Tetragonal BaGa2Te4 from first principles

This crystal was derived from BaIn2Te4 (P4/nbm; itself a constructed crystal) by replacing In by Ga.

Method
The geometry is from r2SCAN (our DFT code, 500 eV cutoff) under symmetry constraints. Single-point runs followed with the hybrid HSE06 (VASP). Values from PBEsol (our DFT code) follow a separate relaxation.

Computing times, on virtual CPUs of a shared AMD EPYC server
Method | k-points | One run
r2SCAN (our DFT code) | 3×3×4 | 78 s on 1 CPU
PBEsol (our DFT code) | 3×3×4 | 38 s on 1 CPU
r2SCAN+D3(BJ)-ATM (our DFT code) | 3×3×4 | 42 s on 1 CPU
MGGAC (VASP) | 3×3×4 | not given
r2SCAN50 (VASP) | 2×2×2 | not given
HSE06 (VASP) | 2×2×2 | not given
One run is the wall time to compute the 14-atom cell from scratch, at fixed geometry with those k-points, plus any analysis of its bands, orbitals and charges, which differs between methods.

Spin-orbit coupling is left out of the properties listed below, though the crystal holds Te. For the thermal conductivity, force constants were fitted to randomly displaced supercells, with k-meshes of their own, for the phonons' Boltzmann equation with three-phonon, four-phonon and isotope scattering. The crystal is perfect, ordered and at its 0 K volume, and conduction and scattering by electrons are left out. With r2SCAN or PBEsol, half of about 90 measured crystals came within a fifth and nine in ten within a factor of 2, not counting the softest and most anharmonic, for which no value is given. Heat that tunnels between modes is added, by Wigner's formula. A learned potential lacks long-range dipole forces, and is typically 10 to 25% from DFT.

Structure
Tetragonal, P4/nbm (No. 125, origin choice 1), with a = 8.603 Å, c = 6.776 Å
Ga 2c (0, 1/2, 0), 2d (0, 1/2, 1/2)
Te 8m (0.167, 0.333, 0.251)
Ba 2a (0, 0, 0)

Stability
At 0 K, r2SCAN finds no imaginary vibration at the zone centre.

Properties
Method | Band gap (eV) | Formation energy (eV/atom) | Volume per atom (Å³) | Mean lattice thermal conductivity at 300 K (W/(m K))
r2SCAN | 0.89 | −0.952 | 35.82 | 1.74
HSE06 | 1.29 | n/a | n/a | n/a
PBEsol | 0.28 | −0.765 | 33.63 | 1.41

In r2SCAN the valence edge is mainly Te p; the conduction edge is mainly Te p and Ga s. r2SCAN50 typically makes a semiconductor's gap 2.2 eV too wide. The hybrid r2SCAN50 in the program VASP disagrees on the band gap, giving 3.26 eV.